Relaxed structures from a DFT study of Co substituting for Si at the coincidence interface of Si-terminated CoSi2(111) with Ta-terminated WC-type TaN(0001)

They can include metastable forms and reference structures, such as a clean host or a free molecule. Learned potentials proposed many of the starting structures, and made any amorphous part.

A periodic cell (Co36N36Si69Ta48), relaxed in r2SCAN with the first 45 atoms held:
189
Lattice="9.3964 3.255 0 -7.5171 6.51 0 -0.1639 0.9145 26.5371" pbc="T T T"
Si 1.687 0.742 0.128
Si -0.131 4.011 0.103
Si 3.576 4.045 0.129
Si 7.318 3.988 0.099
Si -3.946 4.058 0.101
Si -2.024 7.272 0.135
Si 1.707 7.274 0.096
N 1.868 2.199 21.622
N -0.972 2.737 21.575
N 6.531 3.838 21.599
N 3.727 4.382 21.619
N 0.939 4.903 21.608
N -1.88 5.462 21.583
N -4.708 6.033 21.604
N 5.61 6.568 21.572
N -2.832 8.194 21.626
N 2.803 7.103 21.67
N -0.011 7.632 21.677
N 1.852 9.805 21.669
Ta 0.573 3.221 23.025
Ta 5.259 4.99 23.018
Ta -3.072 6.56 23.031
Ta -2.212 3.837 23.082
Ta 8.086 4.396 23.073
Ta 2.438 5.461 23.113
Ta -0.325 5.97 23.085
Ta -5.94 7.055 23.11
Ta 4.397 7.661 23.074
Ta -1.253 8.77 23.114
Ta 3.425 2.756 23.169
Ta 1.547 8.18 23.328
Si 5.187 3.729 25.204
Si 1.699 3.808 25.207
Si 3.328 7.011 25.234
Si -0.369 7.232 25.238
Si -4.138 7.261 25.209
Si 1.672 10.322 25.232
Si -2.219 3.852 25.54
Co -0.35 2.758 25.626
Co -2.204 6.015 25.647
Co 5.301 6.028 25.629
Co -5.937 5.936 25.697
Co 1.456 6.027 25.702
Co -0.284 9.345 25.703
Co 3.421 2.764 26.134
Si -0.195 1.805 1.579
Si -2.058 5.072 1.587
Si 1.686 5.07 1.591
Si 5.446 5.079 1.581
Si -0.178 8.328 1.596
Si 3.569 8.315 1.591
Si 3.567 1.796 1.797
Co 1.648 0.697 2.388
Co -3.945 3.979 2.354
Co -0.193 3.97 2.352
Co 3.572 4.01 2.385
Co 7.321 3.984 2.352
Co -2.033 7.214 2.4
Co 1.689 7.226 2.363
Si -2.074 2.887 3.16
Si 1.678 2.886 3.156
Si 5.454 2.891 3.179
Si -3.953 6.129 3.176
Si -0.171 6.118 3.183
Si 3.57 6.162 3.177
Si 1.657 9.38 3.177
Si -3.972 3.931 4.682
Si -0.212 3.933 4.674
Si 3.559 3.929 4.694
Si 7.303 3.931 4.68
Si -5.861 7.176 4.694
Si -2.083 7.173 4.712
Si 1.667 7.183 4.691
Co 1.668 2.841 5.435
Co -2.095 2.846 5.458
Co 5.437 2.831 5.482
Co -3.98 6.098 5.471
Co -0.206 6.088 5.49
Co 3.543 6.088 5.476
Co 1.652 9.343 5.476
Si -0.228 1.748 6.218
Si 3.553 1.75 6.236
Si -2.096 5.003 6.246
Si 5.432 5.002 6.24
Si 3.538 8.249 6.231
Si 1.664 5.003 6.259
Si -0.217 8.247 6.27
Si 1.648 2.788 7.663
Si -2.101 2.813 7.76
Si 5.421 2.784 7.778
Si -3.992 6.041 7.755
Si -0.223 6.043 7.791
Si 3.522 5.99 7.771
Si 1.641 9.271 7.763
Co -0.225 1.713 8.545
Co 3.518 1.73 8.571
Co 1.63 4.913 8.56
Co -2.14 4.977 8.573
Co 5.439 4.956 8.554
Co 3.517 8.128 8.552
Co -0.219 8.208 8.609
Si -5.873 7.043 9.105
Si -3.982 3.851 9.343
Si -0.286 3.927 9.349
Si 3.546 3.941 9.345
Si 7.277 3.851 9.332
Si -2.094 7.124 9.356
Si 1.639 7.054 9.394
Co 1.618 2.771 10.02
Si -0.339 1.583 10.792
Si -2.127 4.885 10.849
Si 5.386 4.886 10.819
Si -3.895 8.092 10.818
Si 3.519 8.133 10.815
Si -0.176 8.166 10.88
Co -5.856 7.088 11.301
Co -0.254 3.688 11.725
Co 3.47 3.818 11.718
Co 7.16 3.739 11.845
Co -3.948 3.787 11.777
Si 0.071 5.839 11.808
Co -1.95 6.969 11.847
Co 1.723 7.221 12.039
Si 3.56 5.995 12.12
Si -2.116 2.623 12.19
Si 5.22 2.713 12.222
Si -4.123 6.011 12.239
Si 1.702 2.554 12.337
Si 1.759 9.457 12.29
Ta 5.326 4.954 14.122
Ta 3.446 2.804 14.341
Ta -2.211 3.928 14.347
Ta 8.147 4.407 14.332
Ta 2.437 5.457 14.33
Ta -0.323 6.064 14.323
Ta -5.93 7.126 14.272
Ta 4.38 7.661 14.275
Ta 0.554 3.356 14.394
Ta -3.074 6.631 14.422
Ta 1.568 8.17 14.45
Ta -1.198 8.722 14.388
N 5.617 6.577 15.743
N 1.871 2.238 15.793
N -0.974 2.786 15.829
N 6.583 3.877 15.771
N 3.755 4.411 15.762
N 0.922 4.951 15.846
N -4.701 6.034 15.791
N 2.816 7.097 15.825
N -2.809 8.233 15.845
N 1.878 9.838 15.815
N -1.885 5.508 15.859
N 0.004 7.645 15.879
Ta 5.314 4.947 17.209
Ta 4.372 7.655 17.24
Ta 3.439 2.778 17.256
Ta 0.615 3.313 17.267
Ta -2.209 3.859 17.253
Ta 8.134 4.405 17.255
Ta 2.502 5.485 17.259
Ta -0.322 6.028 17.283
Ta -3.145 6.577 17.276
Ta -5.959 7.115 17.25
Ta 1.563 8.199 17.298
Ta -1.259 8.748 17.278
N 1.872 2.221 18.714
N -0.959 2.763 18.71
N 6.561 3.859 18.702
N 3.747 4.397 18.703
N 0.932 4.938 18.719
N -1.889 5.479 18.718
N -4.716 6.023 18.709
N 5.618 6.566 18.692
N 2.808 7.108 18.731
N -0.007 7.652 18.744
N -2.83 8.203 18.725
N 1.868 9.82 18.73
Ta 5.303 4.932 20.143
Ta 3.43 2.763 20.182
Ta 0.614 3.299 20.159
Ta -2.21 3.846 20.151
Ta 8.122 4.381 20.169
Ta 2.493 5.476 20.183
Ta -0.319 6.016 20.184
Ta -3.146 6.564 20.163
Ta -5.969 7.101 20.181
Ta 4.365 7.652 20.167
Ta 1.552 8.187 20.233
Ta -1.267 8.729 20.188

A periodic cell (Co36N36Si69Ta48), relaxed in r2SCAN with the first 45 atoms held:
189
Lattice="9.3964 3.255 0 -7.5171 6.51 0 -0.1639 0.9145 26.5371" pbc="T T T"
Si 1.687 0.742 0.128
Si -0.131 4.011 0.103
Si 3.576 4.045 0.129
Si 7.318 3.988 0.099
Si -3.946 4.058 0.101
Si -2.024 7.272 0.135
Si 1.707 7.274 0.096
N 1.868 2.199 21.622
N -0.972 2.737 21.575
N 6.531 3.838 21.599
N 3.727 4.382 21.619
N 0.939 4.903 21.608
N -1.88 5.462 21.583
N -4.708 6.033 21.604
N 5.61 6.568 21.572
N -2.832 8.194 21.626
N 2.803 7.103 21.67
N -0.011 7.632 21.677
N 1.852 9.805 21.669
Ta 0.573 3.221 23.025
Ta 5.259 4.99 23.018
Ta -3.072 6.56 23.031
Ta -2.212 3.837 23.082
Ta 8.086 4.396 23.073
Ta 2.438 5.461 23.113
Ta -0.325 5.97 23.085
Ta -5.94 7.055 23.11
Ta 4.397 7.661 23.074
Ta -1.253 8.77 23.114
Ta 3.425 2.756 23.169
Ta 1.547 8.18 23.328
Si 5.187 3.729 25.204
Si 1.699 3.808 25.207
Si 3.328 7.011 25.234
Si -0.369 7.232 25.238
Si -4.138 7.261 25.209
Si 1.672 10.322 25.232
Si -2.219 3.852 25.54
Co -0.35 2.758 25.626
Co -2.204 6.015 25.647
Co 5.301 6.028 25.629
Co -5.937 5.936 25.697
Co 1.456 6.027 25.702
Co -0.284 9.345 25.703
Co 3.421 2.764 26.134
Si -0.207 1.829 1.581
Si -2.07 5.094 1.585
Si 1.672 5.094 1.596
Si 5.432 5.101 1.582
Si 3.557 8.338 1.59
Si -0.192 8.353 1.596
Si 3.548 1.832 1.796
Co 1.633 0.727 2.389
Co -3.959 4.003 2.352
Co -0.209 3.997 2.357
Co 3.553 4.041 2.391
Co 7.305 4.012 2.354
Co -2.049 7.242 2.394
Co 1.675 7.258 2.363
Si -2.092 2.917 3.169
Si 1.659 2.916 3.176
Si 5.434 2.922 3.175
Si -3.969 6.162 3.16
Si -0.188 6.153 3.182
Si 3.551 6.197 3.178
Si 1.639 9.415 3.18
Si -4.005 3.984 4.674
Si -0.24 3.986 4.685
Si 3.517 3.994 4.706
Si 7.272 3.995 4.683
Si -5.891 7.241 4.697
Si -2.112 7.237 4.703
Si 1.631 7.242 4.691
Co -4.007 6.152 5.441
Co -2.133 2.912 5.47
Co 1.635 2.899 5.474
Co 5.396 2.899 5.47
Co -0.24 6.147 5.488
Co 3.504 6.159 5.481
Co 1.624 9.409 5.477
Si -0.264 1.821 6.226
Si 3.511 1.819 6.233
Si 5.383 5.068 6.242
Si 3.498 8.319 6.241
Si -2.125 5.068 6.258
Si 1.629 5.066 6.263
Si -0.253 8.318 6.256
Si -4.043 6.146 7.673
Si -2.211 2.929 7.772
Si 1.576 2.9 7.762
Si 5.365 2.868 7.764
Si -0.283 6.126 7.788
Si 3.468 6.137 7.781
Si 1.584 9.398 7.763
Co -0.36 1.846 8.544
Co 3.483 1.778 8.565
Co 1.593 5.033 8.595
Co 5.33 5.024 8.557
Co -2.19 5.096 8.562
Co -0.269 8.311 8.583
Co 3.501 8.303 8.582
Si -6.002 7.27 9.113
Si 3.459 3.965 9.341
Si 7.205 3.96 9.335
Si 1.576 7.189 9.346
Si -3.988 3.907 9.362
Si -0.345 4.001 9.405
Si -2.101 7.227 9.372
Co -4.033 6.153 10.041
Si -0.349 1.793 10.808
Si 3.402 1.894 10.809
Si 5.295 5.055 10.819
Si 3.314 8.208 10.824
Si 1.528 4.976 10.861
Si -0.359 8.307 10.855
Co -5.99 7.148 11.304
Co -4.084 3.947 11.739
Co 7.139 3.902 11.758
Co 3.406 4.06 11.844
Si -0.655 5.941 11.758
Co 1.347 7.084 11.816
Co -2.368 7.288 11.86
Co -0.235 3.831 11.997
Si -2.209 2.795 12.122
Si 5.219 2.933 12.182
Si 3.466 6.248 12.232
Si 1.617 9.43 12.246
Si 1.642 2.632 12.285
Si -4.331 6.104 12.347
Ta 5.334 4.946 14.13
Ta 3.457 2.764 14.309
Ta 8.136 4.403 14.292
Ta -0.295 6.021 14.304
Ta -5.958 7.105 14.273
Ta -1.18 8.712 14.344
Ta 0.58 3.326 14.444
Ta -2.192 3.928 14.353
Ta 2.462 5.444 14.368
Ta -3.064 6.603 14.41
Ta 4.41 7.656 14.352
Ta 1.588 8.124 14.408
N 6.581 3.86 15.749
N 1.889 2.219 15.804
N -0.964 2.768 15.83
N 3.764 4.378 15.76
N -4.696 6.028 15.802
N 5.634 6.563 15.771
N 2.833 7.08 15.837
N -2.792 8.21 15.831
N 1.878 9.816 15.793
N 0.925 4.936 15.864
N -1.864 5.489 15.854
N 0.019 7.642 15.852
Ta 3.448 2.762 17.25
Ta 8.139 4.391 17.244
Ta 5.322 4.931 17.211
Ta 0.623 3.299 17.278
Ta -2.201 3.845 17.257
Ta 2.508 5.472 17.27
Ta -0.312 6.021 17.279
Ta -3.134 6.567 17.272
Ta -5.955 7.102 17.25
Ta 4.381 7.643 17.257
Ta 1.569 8.188 17.287
Ta -1.251 8.736 17.261
N 1.878 2.211 18.715
N -0.954 2.752 18.711
N 6.567 3.848 18.697
N 3.753 4.385 18.704
N 0.936 4.931 18.723
N -1.882 5.473 18.716
N -4.71 6.017 18.711
N 5.625 6.555 18.696
N 2.811 7.101 18.734
N -0.002 7.647 18.737
N -2.823 8.194 18.719
N 1.871 9.811 18.725
Ta 5.307 4.927 20.144
Ta 3.433 2.758 20.181
Ta 0.617 3.294 20.161
Ta -2.207 3.841 20.153
Ta 8.124 4.376 20.167
Ta 2.496 5.472 20.185
Ta -0.316 6.013 20.182
Ta -3.143 6.561 20.162
Ta -5.967 7.097 20.18
Ta 4.368 7.648 20.17
Ta 1.553 8.183 20.23
Ta -1.264 8.724 20.183

A periodic cell (Co36N36Si69Ta48), relaxed in r2SCAN with the first 45 atoms held:
189
Lattice="9.3964 3.255 0 -7.5171 6.51 0 -0.1639 0.9145 26.5371" pbc="T T T"
Si 1.687 0.742 0.128
Si -0.131 4.011 0.103
Si 3.576 4.045 0.129
Si 7.318 3.988 0.099
Si -3.946 4.058 0.101
Si -2.024 7.272 0.135
Si 1.707 7.274 0.096
N 1.868 2.199 21.622
N -0.972 2.737 21.575
N 6.531 3.838 21.599
N 3.727 4.382 21.619
N 0.939 4.903 21.608
N -1.88 5.462 21.583
N -4.708 6.033 21.604
N 5.61 6.568 21.572
N -2.832 8.194 21.626
N 2.803 7.103 21.67
N -0.011 7.632 21.677
N 1.852 9.805 21.669
Ta 0.573 3.221 23.025
Ta 5.259 4.99 23.018
Ta -3.072 6.56 23.031
Ta -2.212 3.837 23.082
Ta 8.086 4.396 23.073
Ta 2.438 5.461 23.113
Ta -0.325 5.97 23.085
Ta -5.94 7.055 23.11
Ta 4.397 7.661 23.074
Ta -1.253 8.77 23.114
Ta 3.425 2.756 23.169
Ta 1.547 8.18 23.328
Si 5.187 3.729 25.204
Si 1.699 3.808 25.207
Si 3.328 7.011 25.234
Si -0.369 7.232 25.238
Si -4.138 7.261 25.209
Si 1.672 10.322 25.232
Si -2.219 3.852 25.54
Co -0.35 2.758 25.626
Co -2.204 6.015 25.647
Co 5.301 6.028 25.629
Co -5.937 5.936 25.697
Co 1.456 6.027 25.702
Co -0.284 9.345 25.703
Co 3.421 2.764 26.134
Si -0.17 1.856 1.581
Si -5.803 5.115 1.586
Si -2.025 5.127 1.583
Si 1.712 5.122 1.59
Si 5.47 5.135 1.575
Si -0.158 8.383 1.59
Si 3.605 1.869 1.798
Co 7.342 4.049 2.349
Co -3.91 4.052 2.348
Co 1.685 0.761 2.381
Co -0.157 4.032 2.357
Co 3.605 4.074 2.388
Co -2 7.279 2.397
Co 1.716 7.29 2.353
Si 3.607 6.241 3.138
Si -2.04 2.963 3.152
Si 1.718 2.956 3.17
Si 5.49 2.963 3.199
Si -3.911 6.211 3.18
Si -0.135 6.195 3.19
Si 1.686 9.456 3.161
Si 1.721 0.802 4.686
Si -3.902 4.083 4.668
Si -0.135 4.065 4.68
Si 3.63 4.051 4.694
Si 7.349 4.066 4.67
Si -2.015 7.314 4.699
Si 1.712 7.312 4.673
Co -2.027 2.995 5.441
Co 3.613 6.23 5.413
Co 1.698 9.486 5.448
Co 1.76 2.968 5.465
Co 5.495 2.955 5.52
Co -0.156 6.233 5.506
Co -3.893 6.269 5.487
Si 3.606 8.404 6.137
Si -0.152 1.908 6.177
Si 1.744 5.146 6.208
Si 5.5 5.157 6.205
Si 3.621 1.91 6.317
Si -2.033 5.149 6.265
Si -0.15 8.399 6.301
Si -2.037 3.023 7.74
Si 1.786 3.025 7.746
Si 3.647 6.228 7.691
Si 1.729 9.535 7.707
Si 5.503 2.975 7.806
Si -0.188 6.247 7.793
Si -3.861 6.304 7.766
Co 3.669 8.419 8.408
Co -0.118 1.983 8.474
Co 1.734 5.164 8.517
Co 5.495 5.155 8.514
Co -2.066 5.155 8.635
Co -0.118 8.426 8.709
Co 3.636 1.964 8.772
Si 1.805 7.321 9.035
Si -5.8 7.343 9.093
Si 7.423 4.15 9.161
Si -0.156 4.139 9.343
Si -3.922 4.012 9.36
Si 3.61 4.202 9.354
Si -2.065 7.275 9.394
Si -5.739 5.286 10.61
Si 0.063 2.063 10.734
Si 5.607 4.994 10.797
Si 1.674 5.38 10.762
Si -2.139 5.117 10.939
Si -0.725 8.537 10.955
Si 3.934 2.408 11.05
Co 1.468 7.946 11.142
Co -5.391 7.535 11.316
Co 7.726 4.005 11.398
Co -0.171 4.281 11.823
Co 5.309 7.003 11.818
Co 3.55 4.654 11.917
Co -2.275 7.182 11.99
Si 0.012 6.625 12.147
Si -1.927 2.753 12.168
Si 1.811 3.162 12.194
Si 2.112 9.817 12.235
Co 5.542 3.266 12.319
Si -4.148 5.928 12.32
Si 3.067 6.823 12.265
Ta 3.439 2.767 14.233
Ta 5.277 4.966 14.23
Ta 1.561 8.098 14.236
Ta 8.081 4.339 14.277
Ta -5.945 7.111 14.332
Ta -1.231 8.661 14.324
Ta 0.54 3.276 14.407
Ta -2.241 3.867 14.364
Ta 2.454 5.405 14.358
Ta -0.39 5.923 14.435
Ta 4.384 7.661 14.395
Ta -3.115 6.571 14.481
N 1.856 2.213 15.804
N -1.005 2.728 15.819
N 6.541 3.825 15.768
N 3.747 4.367 15.761
N 5.601 6.555 15.83
N 2.785 7.069 15.802
N -0.001 7.608 15.826
N -2.819 8.199 15.83
N 1.861 9.787 15.757
N 0.914 4.885 15.869
N -1.921 5.463 15.905
N -4.724 6.005 15.854
Ta 3.426 2.748 17.242
Ta 8.115 4.364 17.236
Ta 5.3 4.914 17.23
Ta 0.6 3.277 17.274
Ta -2.224 3.824 17.275
Ta 2.484 5.454 17.265
Ta -0.329 6 17.295
Ta -3.16 6.554 17.302
Ta -5.981 7.086 17.259
Ta 4.351 7.628 17.275
Ta 1.545 8.168 17.253
Ta -1.266 8.72 17.255
N 1.862 2.201 18.714
N -0.968 2.735 18.712
N 6.554 3.833 18.701
N 3.735 4.372 18.707
N 0.924 4.915 18.725
N -1.897 5.46 18.73
N -4.729 6.007 18.725
N 5.609 6.545 18.709
N 2.789 7.091 18.729
N -0.012 7.635 18.731
N -2.839 8.189 18.721
N 1.853 9.794 18.718
Ta 5.298 4.919 20.149
Ta 3.425 2.752 20.181
Ta 0.609 3.287 20.161
Ta -2.214 3.834 20.159
Ta 8.117 4.368 20.166
Ta 2.488 5.466 20.184
Ta -0.323 6.007 20.186
Ta -3.151 6.556 20.17
Ta -5.977 7.091 20.183
Ta 4.357 7.641 20.176
Ta 1.545 8.177 20.224
Ta -1.271 8.718 20.182

A periodic cell (Co36N36Si69Ta48, net moment 1.8 μB), relaxed in r2SCAN with the first 45 atoms held:
189
Lattice="9.3964 3.255 0 -7.5171 6.51 0 -0.1639 0.9145 26.5371" pbc="T T T"
Si 1.687 0.742 0.128
Si -0.131 4.011 0.103
Si 3.576 4.045 0.129
Si 7.318 3.988 0.099
Si -3.946 4.058 0.101
Si -2.024 7.272 0.135
Si 1.707 7.274 0.096
N 1.868 2.199 21.622
N -0.972 2.737 21.575
N 6.531 3.838 21.599
N 3.727 4.382 21.619
N 0.939 4.903 21.608
N -1.88 5.462 21.583
N -4.708 6.033 21.604
N 5.61 6.568 21.572
N -2.832 8.194 21.626
N 2.803 7.103 21.67
N -0.011 7.632 21.677
N 1.852 9.805 21.669
Ta 0.573 3.221 23.025
Ta 5.259 4.99 23.018
Ta -3.072 6.56 23.031
Ta -2.212 3.837 23.082
Ta 8.086 4.396 23.073
Ta 2.438 5.461 23.113
Ta -0.325 5.97 23.085
Ta -5.94 7.055 23.11
Ta 4.397 7.661 23.074
Ta -1.253 8.77 23.114
Ta 3.425 2.756 23.169
Ta 1.547 8.18 23.328
Si 5.187 3.729 25.204
Si 1.699 3.808 25.207
Si 3.328 7.011 25.234
Si -0.369 7.232 25.238
Si -4.138 7.261 25.209
Si 1.672 10.322 25.232
Si -2.219 3.852 25.54
Co -0.35 2.758 25.626
Co -2.204 6.015 25.647
Co 5.301 6.028 25.629
Co -5.937 5.936 25.697
Co 1.456 6.027 25.702
Co -0.284 9.345 25.703
Co 3.421 2.764 26.134
Si -0.185 1.83 1.577
Si -5.817 5.087 1.588
Si -2.049 5.096 1.584
Si 1.691 5.097 1.591
Si 5.452 5.105 1.579
Si -0.171 8.357 1.592
Si 3.575 1.834 1.794
Co -3.932 4.01 2.349
Co 7.331 4.017 2.35
Co 1.661 0.729 2.385
Co -0.183 3.997 2.353
Co 3.576 4.045 2.385
Co -2.024 7.246 2.391
Co 1.698 7.263 2.356
Si -2.063 2.922 3.164
Si 1.687 2.918 3.168
Si 5.463 2.93 3.163
Si -3.938 6.167 3.166
Si -0.159 6.155 3.167
Si 3.58 6.203 3.161
Si 1.669 9.42 3.171
Si -3.949 3.998 4.673
Si -0.193 3.988 4.678
Si 3.563 3.993 4.696
Si 7.322 4.003 4.676
Si -5.836 7.241 4.693
Si 1.683 7.248 4.68
Si -2.063 7.25 4.7
Co -2.078 2.917 5.467
Co 1.685 2.897 5.459
Co 5.448 2.913 5.453
Co -3.942 6.168 5.456
Co -0.191 6.154 5.463
Co 3.565 6.162 5.45
Co 1.674 9.417 5.463
Si -0.202 1.822 6.229
Si 3.57 1.824 6.234
Si 1.688 5.069 6.222
Si 5.443 5.078 6.239
Si -0.2 8.326 6.232
Si 3.568 8.332 6.193
Si -2.071 5.078 6.253
Si 1.668 2.877 7.75
Si 5.443 2.911 7.741
Si 3.552 6.125 7.743
Si -3.932 6.167 7.746
Si -2.103 2.915 7.765
Si -0.207 6.141 7.76
Si 1.671 9.403 7.752
Co 1.668 5.029 8.531
Co -0.222 8.315 8.546
Co 3.596 8.302 8.483
Co -0.244 1.822 8.557
Co 3.584 1.831 8.558
Co -2.083 5.075 8.596
Co 5.422 5.064 8.568
Si -5.839 7.229 9.168
Si 1.697 7.223 9.196
Si -3.942 3.97 9.341
Si 3.542 3.983 9.341
Si 7.289 3.966 9.311
Si -0.216 3.986 9.361
Si -2.087 7.237 9.363
Si 3.603 8.292 10.739
Si -0.256 1.805 10.816
Si 3.509 1.779 10.805
Si 1.67 5.04 10.786
Si 5.418 5.041 10.828
Si -0.21 8.331 10.795
Si -2.099 5.074 10.86
Co -5.912 7.197 11.414
Co 1.74 7.25 11.453
Co -3.874 3.903 11.812
Co 7.215 3.866 11.775
Co -0.226 4.048 11.815
Co 3.486 4.03 11.794
Co -2.152 7.188 11.898
Si -0.099 6.285 12.043
Si -2.029 2.732 12.212
Si 5.269 2.889 12.171
Si 3.58 6.227 12.161
Si 1.667 2.76 12.251
Si -4.173 6.107 12.264
Co 1.688 9.412 12.276
Ta 5.332 4.938 14.128
Ta 3.443 2.793 14.301
Ta 8.145 4.375 14.313
Ta 2.463 5.455 14.331
Ta -5.949 7.126 14.271
Ta 4.395 7.661 14.32
Ta 1.559 8.145 14.337
Ta -1.184 8.696 14.346
Ta 0.55 3.331 14.425
Ta -2.21 3.905 14.396
Ta -0.376 5.982 14.434
Ta -3.096 6.594 14.457
N 1.871 2.227 15.795
N -0.976 2.76 15.848
N 6.571 3.855 15.759
N 3.75 4.39 15.754
N -4.714 6.025 15.812
N 5.606 6.563 15.775
N 2.813 7.079 15.813
N -2.812 8.211 15.838
N 1.874 9.805 15.787
N 0.92 4.924 15.877
N -1.909 5.483 15.906
N 0.003 7.637 15.859
Ta 3.436 2.764 17.249
Ta 8.129 4.385 17.249
Ta 5.309 4.93 17.211
Ta -5.967 7.1 17.248
Ta 0.612 3.297 17.281
Ta -2.216 3.84 17.276
Ta 2.497 5.471 17.26
Ta -0.323 6.017 17.305
Ta -3.153 6.567 17.292
Ta 4.363 7.64 17.251
Ta 1.559 8.184 17.273
Ta -1.263 8.736 17.265
N 1.871 2.21 18.715
N -0.961 2.749 18.717
N 6.558 3.846 18.7
N 3.744 4.386 18.703
N 0.932 4.929 18.728
N -1.893 5.47 18.731
N -4.722 6.015 18.715
N 5.612 6.553 18.7
N 2.801 7.1 18.729
N -0.008 7.648 18.74
N -2.833 8.197 18.724
N 1.864 9.807 18.723
Ta 5.302 4.926 20.144
Ta 3.428 2.758 20.181
Ta 0.613 3.293 20.163
Ta -2.212 3.84 20.158
Ta 8.12 4.374 20.168
Ta 2.492 5.472 20.183
Ta -0.32 6.013 20.188
Ta -3.149 6.561 20.168
Ta -5.972 7.096 20.181
Ta 4.362 7.647 20.17
Ta 1.55 8.182 20.228
Ta -1.268 8.724 20.185

A periodic cell (Co36N36Si69Ta48, net moment 2.4 μB), relaxed in r2SCAN with the first 45 atoms held:
189
Lattice="9.3964 3.255 0 -7.5171 6.51 0 -0.1639 0.9145 26.5371" pbc="T T T"
Si 1.687 0.742 0.128
Si -0.131 4.011 0.103
Si 3.576 4.045 0.129
Si 7.318 3.988 0.099
Si -3.946 4.058 0.101
Si -2.024 7.272 0.135
Si 1.707 7.274 0.096
N 1.868 2.199 21.622
N -0.972 2.737 21.575
N 6.531 3.838 21.599
N 3.727 4.382 21.619
N 0.939 4.903 21.608
N -1.88 5.462 21.583
N -4.708 6.033 21.604
N 5.61 6.568 21.572
N -2.832 8.194 21.626
N 2.803 7.103 21.67
N -0.011 7.632 21.677
N 1.852 9.805 21.669
Ta 0.573 3.221 23.025
Ta 5.259 4.99 23.018
Ta -3.072 6.56 23.031
Ta -2.212 3.837 23.082
Ta 8.086 4.396 23.073
Ta 2.438 5.461 23.113
Ta -0.325 5.97 23.085
Ta -5.94 7.055 23.11
Ta 4.397 7.661 23.074
Ta -1.253 8.77 23.114
Ta 3.425 2.756 23.169
Ta 1.547 8.18 23.328
Si 5.187 3.729 25.204
Si 1.699 3.808 25.207
Si 3.328 7.011 25.234
Si -0.369 7.232 25.238
Si -4.138 7.261 25.209
Si 1.672 10.322 25.232
Si -2.219 3.852 25.54
Co -0.35 2.758 25.626
Co -2.204 6.015 25.647
Co 5.301 6.028 25.629
Co -5.937 5.936 25.697
Co 1.456 6.027 25.702
Co -0.284 9.345 25.703
Co 3.421 2.764 26.134
Si -0.183 1.831 1.577
Si -5.817 5.088 1.591
Si -2.049 5.095 1.587
Si 1.693 5.097 1.593
Si 5.453 5.107 1.58
Si -0.172 8.356 1.595
Si 3.578 1.836 1.795
Co 7.331 4.018 2.348
Co 1.664 0.733 2.386
Co -3.934 4.011 2.354
Co -0.181 3.996 2.354
Co 3.578 4.047 2.387
Co -2.024 7.243 2.396
Co 1.699 7.262 2.359
Si -2.063 2.924 3.163
Si 1.692 2.922 3.177
Si 5.464 2.929 3.16
Si -3.94 6.168 3.178
Si -0.157 6.154 3.167
Si 3.58 6.203 3.171
Si 1.671 9.422 3.165
Si -3.953 3.997 4.681
Si -0.187 3.988 4.681
Si 3.57 4.002 4.7
Si 7.327 4.005 4.672
Si -2.069 7.243 4.708
Si 1.684 7.249 4.687
Si -5.829 7.251 4.696
Co 5.452 2.913 5.445
Co -2.076 2.919 5.466
Co 1.696 2.911 5.473
Co -0.19 6.147 5.463
Co -3.955 6.159 5.476
Co 3.562 6.168 5.469
Co 1.685 9.424 5.45
Si -0.195 1.829 6.216
Si 3.578 1.824 6.233
Si 5.444 5.079 6.236
Si -0.19 8.327 6.224
Si 3.558 8.332 6.241
Si -2.073 5.078 6.262
Si 1.687 5.076 6.259
Si 5.47 2.91 7.732
Si 1.675 9.406 7.739
Si -2.102 2.927 7.769
Si 1.69 2.912 7.768
Si -3.961 6.142 7.769
Si -0.203 6.139 7.758
Si 3.556 6.127 7.765
Co -0.233 1.833 8.529
Co 3.62 1.818 8.55
Co -0.188 8.318 8.5
Co -2.094 5.09 8.603
Co 1.676 5.08 8.595
Co 5.441 5.058 8.557
Co 3.532 8.273 8.57
Si -5.832 7.245 9.128
Si -3.961 3.966 9.348
Si -0.217 3.988 9.343
Si 3.558 3.969 9.332
Si 7.315 3.933 9.358
Si 1.614 7.233 9.443
Si -2.017 7.256 9.444
Si -0.241 1.828 10.778
Si 3.529 1.75 10.802
Si 1.714 5.011 10.849
Si 5.448 5.036 10.806
Si 3.538 8.241 10.815
Si -2.151 5.057 10.861
Co -0.221 8.281 10.853
Co -5.908 7.197 11.326
Co -3.885 3.894 11.821
Co 7.25 3.933 11.77
Co 3.537 3.959 11.754
Co -0.212 4.069 11.774
Si -0.22 6.29 11.855
Co 1.798 7.176 12.003
Si 5.354 2.842 12.106
Co -2.252 7.134 12.053
Si -1.997 2.75 12.226
Si 1.677 2.726 12.239
Si 3.67 6.096 12.194
Si 1.723 9.479 12.244
Si -4.247 6.11 12.283
Ta 5.326 4.935 14.127
Ta 3.455 2.769 14.285
Ta 8.127 4.385 14.337
Ta 2.444 5.423 14.337
Ta -0.325 6.008 14.348
Ta -5.964 7.122 14.268
Ta 4.37 7.659 14.305
Ta -1.192 8.699 14.343
Ta 0.55 3.327 14.411
Ta -2.213 3.913 14.397
Ta -3.097 6.586 14.449
Ta 1.549 8.145 14.408
N 3.755 4.382 15.744
N 1.872 2.224 15.787
N -0.981 2.762 15.839
N 6.566 3.853 15.766
N -4.72 6.02 15.805
N 5.605 6.566 15.767
N 2.804 7.078 15.82
N -2.81 8.206 15.83
N 1.87 9.817 15.807
N 0.922 4.922 15.857
N -1.885 5.49 15.885
N -0.003 7.632 15.865
Ta 3.436 2.762 17.243
Ta 5.307 4.931 17.209
Ta -5.967 7.101 17.249
Ta 4.363 7.641 17.248
Ta 0.613 3.297 17.273
Ta -2.214 3.843 17.27
Ta 8.127 4.387 17.256
Ta 2.498 5.469 17.259
Ta -0.323 6.015 17.29
Ta -3.15 6.564 17.284
Ta 1.556 8.185 17.288
Ta -1.264 8.734 17.266
N 1.871 2.211 18.712
N -0.961 2.751 18.715
N 6.556 3.846 18.7
N 3.744 4.384 18.701
N 0.931 4.928 18.721
N -1.89 5.471 18.724
N -4.721 6.014 18.712
N 5.613 6.554 18.697
N 2.803 7.099 18.73
N -0.01 7.644 18.74
N -2.833 8.195 18.721
N 1.863 9.809 18.728
Ta 5.301 4.926 20.144
Ta 3.429 2.758 20.179
Ta 0.613 3.293 20.161
Ta -2.212 3.84 20.156
Ta 8.12 4.375 20.17
Ta 2.492 5.471 20.182
Ta -0.32 6.012 20.185
Ta -3.148 6.56 20.165
Ta -5.971 7.096 20.181
Ta 4.362 7.647 20.169
Ta 1.55 8.182 20.23
Ta -1.269 8.724 20.185
